Relaxed structures: amorphous Ti73Ta18Si9 oxide

A learned potential made each cell by melting and quenching, and DFT then relaxed it at 0 K.

A cell of the glass, with its volume free (O69Si3Ta6Ti24), relaxed in r2SCAN+rVV10:
102
Lattice="10.761 0 0 0 10.761 0 0 0 10.761" pbc="T T T"
O 3.371 4.078 0.08
O 2.176 9.782 0.158
O 8.811 0.449 0.53
Ti 9.901 4.166 0.506
Ti 2.033 2.772 0.552
O 4.945 10.664 0.62
O 5.995 3.508 0.692
Ti 6.778 10.692 0.789
Ta 3.372 5.865 0.882
O 0.249 2.596 1.266
O 0.295 8.019 1.286
Ti 3.551 9.733 1.267
O 8.632 3.025 1.404
O 4.057 7.936 1.452
O 9.931 5.646 1.568
O 7.142 9.213 1.688
O 2.977 2.078 1.969
O 6.876 1.182 2.135
Ta 9.727 1.308 2.063
O 2.022 5.207 2.073
O 4.769 5.718 2.237
Ta 6.706 3.046 2.326
Si 10.314 7.056 2.32
O 0.524 0.291 2.464
O 2.97 10.34 2.915
O 9.147 7.87 3.12
O 7.527 4.527 3.243
O 8.88 10.566 3.232
Ta 4.795 7.347 3.263
O 5.198 3.008 3.502
O 6.778 7.266 3.538
Ti 7.478 9.109 3.529
Si 1.522 10.553 3.65
Ti 3.431 2.085 3.722
O 9.581 2.162 3.75
O 0.4 6.718 3.717
O 5.345 9.206 3.717
O 3.008 7.538 3.797
Ti 1.453 4.96 3.91
O 2.607 3.536 4.18
O 10.695 4.216 4.415
Ti 6.882 5.644 4.545
O 0.994 9.284 4.498
O 7.49 2.33 4.649
O 1.83 1.054 4.685
Ti 8.606 0.756 4.788
O 6.989 10.552 4.836
Ti 8.938 3.803 4.938
O 8.739 5.829 4.948
O 4.982 6.137 4.876
Ti 9.688 7.401 5.008
O 4.673 1.161 5.07
Ti 2.092 7.923 5.297
O 8.498 8.704 5.309
O 2.236 5.789 5.413
Ti 5.166 10.087 5.449
Ti 5.814 2.65 5.613
O 3.414 9.383 5.652
O 6.858 4.346 5.769
O 10.045 0.667 5.877
O 4.437 3.742 6.196
O 0.37 7.588 6.349
Ti 0.947 1.217 6.49
Ta 3.854 5.51 6.522
O 6.105 8.728 6.451
O 9.116 3.535 6.682
O 3.052 7.448 6.924
O 1.289 2.879 7.036
O 6.526 1.833 7.115
O 8.915 6.989 7.142
Ti 7.699 8.482 7.272
O 2.168 0.237 7.46
O 5.305 6.233 7.511
O 4.737 10.601 7.48
O 0.211 5.341 7.669
Si 10.443 6.863 7.687
Ti 3.348 9.18 7.673
O 8.581 9.982 7.83
O 2.994 4.846 8.151
Ti 1.345 4.151 8.347
O 10.718 0.998 8.37
Ti 8.262 3.724 8.379
Ti 5.721 0.96 8.473
O 1.815 9.012 8.674
O 6.546 4.189 8.754
O 7.153 7.871 8.932
Ti 5.512 7.154 9.041
O 8.562 2.129 9.094
O 4.383 8.53 9.058
Ti 1.377 0.063 9.221
O 10.587 7.426 9.171
Ta 9.116 0.288 9.29
O 4.743 2.233 9.275
O 6.984 0.127 9.622
O 9.044 4.648 9.747
Ti 5.161 3.911 9.889
O 10.586 9.975 9.994
O 2.13 1.547 10.058
O 0.812 3.994 10.135
O 4.951 5.876 10.292
Ti 0.977 8.216 10.359
O 2.236 6.889 10.529

A cell of the glass, with its volume free (O69Si3Ta6Ti24), relaxed in r2SCAN+rVV10:
102
Lattice="10.642 0 0 0 10.642 0 0 0 10.642" pbc="T T T"
O 1.969 3.378 0.012
Ta 2.799 7.053 0.406
O 2.067 0.412 0.465
Ti 6.791 2.751 0.524
O 5.418 1.328 0.576
O 8.536 1.92 0.596
O 9.82 4.902 0.922
O 1.113 6.51 1.034
O 10.064 10.358 1.076
Ta 7.993 5.519 1.172
O 4.476 6.716 1.256
Ta 0.968 4.414 1.419
O 8.938 7.338 1.48
O 6.609 4.213 1.566
O 2.662 8.682 1.747
Ti 1.063 10.115 1.684
O 7.408 9.824 1.898
Ti 8.637 0.474 1.959
O 2.7 4.814 2.211
O 0.537 2.858 2.309
Ti 5.126 1.148 2.487
O 6.891 1.794 2.454
O 6.742 6.917 2.462
Ti 10.344 6.973 2.555
O 3.964 2.496 2.661
Si 5.188 6.582 2.697
O 0.512 8.561 2.874
O 4.314 10.246 2.881
O 8.476 5.05 3.02
O 1.028 0.471 3.208
O 0.464 5.372 3.248
Ti 7.92 8.468 3.164
Si 3.423 8.955 3.15
O 9.058 1.703 3.463
Ti 3.544 3.959 3.584
O 4.987 5.216 3.558
O 4.369 7.703 3.6
O 9.183 9.856 3.67
O 9.164 7.224 4.004
Ta 0.163 2.201 4.141
O 5.6 1.268 4.445
Ti 7.346 2.093 4.365
O 2.473 9.068 4.475
Ti 0.234 9.666 4.517
O 1.849 3.336 4.57
O 6.873 8.71 4.593
Ti 8.608 5.348 4.746
O 9.903 3.638 4.918
O 7.124 3.783 4.941
Ti 0.944 5.115 5.109
O 2.375 6.224 5.053
O 4.133 3.797 5.417
O 7.11 6.201 5.423
O 0.222 0.89 5.607
Ti 5.65 4.901 5.695
Ti 3.329 7.698 5.655
O 7.726 1.064 5.793
Ti 4.682 0.441 5.89
O 3.154 1.288 5.868
O 10.124 5.895 5.89
O 0.097 8.754 5.961
O 4.766 9.193 5.956
O 4.873 6.689 6.069
Ta 6.454 8.009 6.332
Ti 2.616 3.001 6.579
O 8.397 7.892 6.726
O 1.197 4.323 6.818
O 2.611 8.074 7.229
O 5.513 1.074 7.374
O 6.014 4.457 7.355
Ti 7.619 0.639 7.534
O 9.228 10.306 7.587
Ti 0.039 0.863 7.664
Ti 9.768 8.415 7.655
O 6.73 9.497 7.691
O 9.104 2.089 7.787
Ti 10.338 5.271 7.798
O 1.651 1.888 7.86
O 3.54 3.84 7.862
O 8.483 5.177 7.881
O 6.354 6.997 8.137
O 0.972 9.882 8.224
O 0.066 6.9 8.352
Si 2.432 9.188 8.389
O 3.652 10.236 8.432
Ti 6.923 5.201 8.766
O 6.989 1.325 9.224
O 10.481 4.008 9.179
Ta 5.168 0.518 9.342
O 8.671 8.543 9.326
Ti 6.974 8.251 9.445
Ti 9.299 2.713 9.513
O 10.636 1.356 9.609
O 3.722 1.897 9.551
Ti 3.769 3.892 9.608
O 2.464 8.373 9.792
Ti 1.855 1.691 9.872
O 5.524 3.91 9.894
O 3.113 5.628 9.897
O 7.938 4.042 10.118
O 5.703 9.508 10.11
O 7.085 6.477 10.362

A cell of the glass, with its volume free (O69Si3Ta6Ti24), relaxed in r2SCAN+rVV10:
102
Lattice="10.8294 0 0 0 10.8294 0 0 0 10.8294" pbc="T T T"
O 0.422 8.364 0.089
O 8.487 9.272 0.103
O 2.696 6.865 0.206
Ti 2.169 0.995 0.269
O 4.801 3.693 0.452
O 0.941 2.269 0.614
Ti 9.929 2.016 0.87
Ti 3.141 4.945 0.947
Ti 2.049 8.444 0.95
O 6.007 9.304 0.856
Ti 10.034 9.666 0.926
O 9.98 6.08 1.036
Ta 6.25 5.09 1.27
Ti 4.609 10.32 1.298
O 5.656 1.038 1.506
O 1.234 10.25 1.497
O 4.61 5.948 1.562
O 1.442 4.972 1.824
O 3.211 0.974 1.883
O 9.581 0.528 2.011
Ti 4.882 2.516 2.115
O 3.222 3.529 2.335
O 7.3 6.305 2.265
O 6.349 3.638 2.436
O 9.821 8.615 2.42
O 9.823 2.964 2.497
O 1.492 7.567 2.488
Ta 0.128 6.293 2.587
O 3.701 9.291 2.554
Ti 1.963 0.025 3.201
Ti 1.603 3.419 3.26
O 0.99 1.561 3.361
Ta 9.576 1.521 3.785
O 0.485 4.839 3.975
Ti 7.148 6.846 4.016
O 4.809 2.197 4.13
O 9.773 6.724 4.098
O 0.824 9.627 4.119
O 5.485 7.488 4.188
Ti 9.664 8.931 4.233
O 7.793 2.058 4.254
Ti 4.333 9.332 4.365
O 5.983 10.495 4.407
O 9.014 10.58 4.351
O 3.151 10.667 4.658
O 2.433 3.273 4.822
O 7.865 8.409 4.815
Ti 6.265 1.509 4.996
O 3.163 8.021 5.021
O 4.413 5.117 5.141
O 7.14 5.439 5.101
O 10.418 1.757 5.461
O 9.264 4.073 5.634
Ti 4.075 3.478 5.671
Ta 10.674 5.561 5.747
Ti 1.521 8.742 5.664
O 1.109 6.929 5.81
Ti 4.453 6.793 5.91
Ti 6.711 9.545 5.943
O 10.382 8.843 6.029
O 6.06 3.04 6.115
O 5.096 8.965 6.229
Ti 7.555 4.164 6.334
O 6.56 0.523 6.81
O 9.415 6.528 6.791
Ti 10.283 2.803 6.934
O 0.596 4.253 6.91
O 3.182 6.246 7.149
O 5.795 6.745 7.125
O 2.077 9.536 7.171
O 7.73 8.97 7.406
O 3.756 3.35 7.493
Ta 9.392 8.271 7.619
O 8.55 2.866 7.721
O 7.413 5.002 7.964
O 4.443 0.083 8.248
O 0.036 1.586 8.169
Si 5.95 0.702 8.38
O 10.281 9.741 8.426
Ti 3.101 9.811 8.672
Ti 6.302 6.29 8.791
O 5.845 2.244 8.906
O 0.994 6.569 8.893
Si 0.059 0.252 9.034
Ta 2.878 6.317 8.991
O 3.582 8.107 8.951
O 4.757 5.425 9.203
Ti 4.249 3.267 9.275
O 9.158 7.3 9.272
Ti 8.311 3.831 9.357
O 6.748 10.584 9.434
O 9.879 4.658 9.473
O 1.618 10.818 9.45
O 6.539 7.876 9.655
O 2.669 4.544 9.996
Ti 10.408 6.331 10.048
O 3.327 1.917 10.063
O 7.137 5.074 10.399
Si 6.967 9.257 10.377
O 10.182 0.43 10.484
O 8.542 2.645 10.72
O 3.36 9.896 10.828

A cell of the glass, with its volume free (O69Si3Ta6Ti24), relaxed in r2SCAN+rVV10:
102
Lattice="10.6669 0 0 0 10.6669 0 0 0 10.6669" pbc="T T T"
Ti 1.569 4.457 0.047
O 8.363 5.37 0.083
O 9.486 7.729 0.257
O 0.908 6.194 0.509
O 6.082 8.112 0.472
Ti 5.38 6.426 0.592
O 6.36 3.002 0.701
O 0.37 3.356 0.916
O 3.661 6.809 0.897
O 10.427 0.607 0.956
O 8.28 9.738 1.056
Ti 2.047 7.579 1.166
Ti 1.596 10.645 1.17
O 2.663 4.213 1.474
Si 7.987 5.238 1.648
O 0.516 8.895 1.641
Ti 9.717 2.428 1.651
O 5.732 0.263 1.78
Ti 6.483 9.267 1.783
O 6.403 5.555 1.859
O 1.988 1.463 2.104
Ti 9.547 8.371 2.082
O 2.833 9.462 2.12
O 8.604 3.848 2.161
Ta 6.061 2.065 2.268
Si 2.685 2.905 2.446
O 8.028 1.331 2.506
O 4.251 2.5 2.537
O 8.813 6.418 2.479
O 2.259 7.187 3.034
O 7.487 8.478 3.158
O 5.095 8.792 3.276
O 10.305 2.043 3.468
O 9.707 9.796 3.549
O 10.568 7.52 3.735
O 6.499 3.015 3.833
O 1.995 3.466 3.817
Ti 3.202 8.719 3.77
Ta 8.821 0.737 4.143
Ti 9.163 6.247 4.344
O 10.63 5.051 4.374
Ti 1.47 6.295 4.583
O 1.759 9.444 4.736
O 7.199 10.59 4.679
O 4.258 4.489 4.776
O 7.986 4.978 4.832
Ta 6.376 8.791 4.8
Ti 0.045 3.167 5.001
Si 7.356 3.51 5.103
O 3.321 7.103 5.088
Ti 0.052 8.972 5.103
O 8.602 2.441 5.221
O 6.145 6.949 5.193
O 4.229 1.887 5.39
Ti 3.006 3.212 5.458
O 8.854 7.718 5.506
Ti 4.647 5.978 5.603
O 4.557 9.411 5.592
O 10.11 0.246 5.658
O 1.313 2.246 5.818
O 0.866 7.245 5.955
O 1.975 5.059 6.065
O 6.352 3.55 6.36
O 10.07 3.771 6.716
O 7.034 8.949 6.747
Ti 5.246 2.16 6.93
O 6.518 0.876 7.126
O 10.347 9.102 7.142
Ti 3.74 9.634 7.226
Ti 8.656 8.219 7.343
O 3.424 3.156 7.375
O 4.156 5.787 7.383
Ti 10.64 0.426 7.454
Ti 2.125 6.316 7.459
O 2.698 8.114 7.671
O 1.88 10.455 7.727
O 4.068 0.762 7.882
O 9.181 1.193 8.184
Ti 9.761 3.181 8.328
O 8.682 6.689 8.286
Ti 6.579 10.137 8.256
O 0.795 2.03 8.382
O 5.028 9.18 8.393
O 8.016 3.583 8.642
O 0.607 7.072 8.609
Ta 2.605 1.647 8.783
O 5.393 2.909 8.793
Ti 4.117 4.465 8.774
Ti 1.214 8.827 8.758
O 8.233 9.379 8.863
O 2.438 5.386 9.053
O 10.619 10.161 9.337
O 10.599 4.518 9.386
Ti 6.987 2.546 9.691
O 6.991 0.627 9.766
O 2.928 3.204 9.846
O 5.297 5.38 9.81
Ta 9.768 6.281 9.806
Ta 9 0.125 10.239
O 2.46 0.619 10.328
O 2.027 8.734 10.335
O 8.797 2.051 10.602

A cell of the glass, with its volume free (O69Si3Ta6Ti24), relaxed in r2SCAN+rVV10:
102
Lattice="10.7461 0 0 0 10.7461 0 0 0 10.7461" pbc="T T T"
Ta 0.249 2.17 0.033
O 5.016 6.108 0.238
Ti 5.223 1.385 0.403
Ti 10.167 9.682 0.443
O 7.617 5.301 0.596
Ti 6.627 6.958 0.819
Ti 9.396 4.735 1.049
O 2.716 6.505 1.031
O 9.549 1.024 1.117
O 4.565 3.385 1.18
O 5.034 8.311 1.229
Ti 2.107 10.531 1.335
O 1.794 1.748 1.365
O 0.327 3.777 1.399
O 0.775 8.996 1.44
O 8.759 9.128 1.393
Ti 6.635 3.713 1.455
O 3.965 0.753 1.654
Ti 1.172 5.595 1.716
Ti 4.214 5.344 1.827
O 6.521 1.714 1.882
O 10.139 6.069 1.984
O 8.436 3.473 2.081
Ti 3.144 2.52 2.395
O 2.644 4.457 2.48
O 5.929 5.007 2.481
O 7.022 7.551 2.561
Ti 8.776 1.652 2.66
O 2.96 9.075 2.703
Ti 4.584 8.411 2.962
O 1.173 10.704 3.157
O 4.112 6.64 3.345
O 1.479 6.747 3.347
Ta 8.247 8.855 3.254
O 7.891 10.729 3.265
Ti 1.107 8.63 3.495
Ti 6.082 0.901 3.581
O 10.232 1.898 3.65
O 4.651 2.175 3.626
O 10.022 8.522 3.629
O 2.148 2.284 3.901
O 5.465 9.85 3.914
O 7.436 2.234 4.028
Si 0.913 1.26 4.12
Ti 2.644 5.76 4.608
O 3.958 4.511 4.911
O 1.129 4.661 5.038
O 7.745 8.355 5.09
O 1.38 8.954 5.239
Ti 4.562 2.912 5.34
O 9.438 6.344 5.446
O 5.934 1.056 5.531
O 3.36 10.595 5.647
O 0.814 0.907 5.691
O 9.064 3.401 5.774
Ti 7.707 2.097 5.854
O 8.756 0.642 5.969
Ta 10.276 4.76 5.958
Ti 4.985 10.152 5.991
O 6.183 3.552 6.072
O 2.771 6.677 6.111
Si 8.182 7.191 6.111
O 4.972 8.329 6.269
O 7.048 6.106 6.436
O 3.324 2.42 6.526
Ti 1.655 10.243 6.524
Ti 3.831 7.506 7.405
Ta 6.127 4.802 7.543
O 8.757 7.807 7.497
O 10.559 9.836 7.5
Ti 9.092 0.431 7.767
O 7.679 1.924 7.797
O 10.587 4.729 7.775
O 0.509 7.252 7.828
O 2.669 9.085 7.761
O 4.882 6.114 7.937
O 5.152 10.492 7.901
O 2.364 0.735 8.066
Si 10.136 8.373 8.142
O 2.47 4.485 8.157
Ta 3.167 2.688 8.385
O 4.898 3.501 8.409
O 7.893 10.07 8.455
O 7.621 4.529 8.63
Ta 1.224 5.759 8.796
Ti 3.529 10.305 8.908
O 9.739 1.481 9.179
O 2.729 6.927 9.19
O 4.715 8.446 9.153
Ti 8.108 2.884 9.299
Ti 6.396 9.419 9.281
O 1.548 2.736 9.621
O 10.024 8.606 9.734
O 3.989 1.438 9.756
O 7.099 7.953 10.178
O 9.57 3.568 10.28
O 6.709 2.716 10.453
O 0.594 5.689 10.521
O 0.828 0.206 10.65
Ti 3.677 7.682 10.614
O 6.007 10.602 10.559
O 3.013 9.517 10.656

A cell of the glass, with its volume free (O69Si3Ta6Ti24), relaxed in r2SCAN+rVV10:
102
Lattice="10.8103 0 0 0 10.8103 0 0 0 10.8103" pbc="T T T"
O 1.507 5.414 0.242
O 7.85 8.445 0.27
O 2.793 9.654 0.263
O 9.297 3.621 0.526
Ti 9.749 8.138 0.539
O 4.014 1.185 0.637
O 8.447 1.04 0.723
Ti 3.223 6.192 0.711
Si 4.167 10.415 0.672
Ta 0.567 3.6 0.933
O 6.782 5.249 1.188
Ti 3.98 2.992 1.29
O 9.98 10.002 1.34
Ti 7.638 3.541 1.413
O 10.797 1.798 1.644
O 2.186 2.975 1.616
O 9.001 6.655 1.55
O 3.934 4.849 1.679
Ti 1.677 8.822 1.656
O 5.845 2.797 1.847
O 2.832 7.462 1.92
O 4.555 9.851 2.146
O 0.143 7.811 2.216
Ta 9.39 0.827 2.42
O 0.158 4.759 2.414
Ti 7.509 6.416 2.532
O 6.441 7.859 2.659
O 1.802 10.241 2.773
O 7.892 2.117 2.907
O 8.159 4.553 3.085
Ti 10.345 6.301 3.07
O 4.061 1.826 3.311
Ti 5.856 1.996 3.514
Ta 5.348 9.162 3.729
O 6.321 0.109 3.848
O 8.945 10.274 3.779
Ti 2.859 0.445 3.873
O 8.679 6.852 4.076
O 9.911 1.875 4.192
O 4.35 7.641 4.291
O 6.142 3.529 4.505
Ta 8.499 3.29 4.572
O 0.288 6.505 4.712
O 3.955 10.15 4.746
O 1.736 1.329 4.917
O 10.095 4.142 5.001
Ti 7.859 10.493 5.145
O 6.841 8.842 5.222
Ti 0.589 2.712 5.302
O 7.51 1.59 5.521
O 1.796 4.089 5.543
O 4.52 5.434 5.652
Si 3.951 6.969 5.707
Ti 9.6 7.246 5.681
O 10.508 8.755 5.844
O 2.404 6.913 6.064
O 7.85 3.999 6.227
Ta 5.997 4.489 6.337
Ti 1.183 5.582 6.313
O 6.897 6.224 6.574
O 8.812 10.502 6.72
O 5.378 2.577 6.826
O 4.799 7.815 6.821
Ti 6.616 7.973 6.888
O 6.063 0.024 6.956
Si 6.662 1.533 6.956
O 0.156 2.405 7.025
O 10.145 6.022 6.986
O 8.628 7.892 7.366
Ti 10.137 9.512 7.487
O 0.77 10.668 7.805
O 1.531 5.356 8.12
O 7.545 2.026 8.182
O 2.775 2.248 8.237
O 5.492 4.538 8.267
O 0.842 8.212 8.324
Ti 8.917 6.244 8.469
O 3.372 9.924 8.46
Ti 5.097 10.299 8.549
Ta 0.966 1.75 8.604
O 6.406 8.815 8.576
Ti 4.44 2.801 8.668
O 8.961 4.427 8.65
O 5.157 1.231 9.092
O 9.808 1.597 9.267
Ti 1.747 9.496 9.291
Ti 8.517 2.934 9.442
O 7.153 6.396 9.393
Ti 1.231 6.558 9.419
O 9.556 9.59 9.473
O 9.945 6.77 9.841
O 2.819 7.201 9.818
O 0.854 3.146 9.906
O 1.004 0.358 10.116
Ti 5.972 5.101 10.134
O 4.349 3.729 10.302
Ti 6.358 8.058 10.28
O 6.968 3.459 10.39
Ti 9.908 0.184 10.488
O 5.303 9.757 10.48
O 5.085 6.66 10.745
O 0.748 8.462 10.786
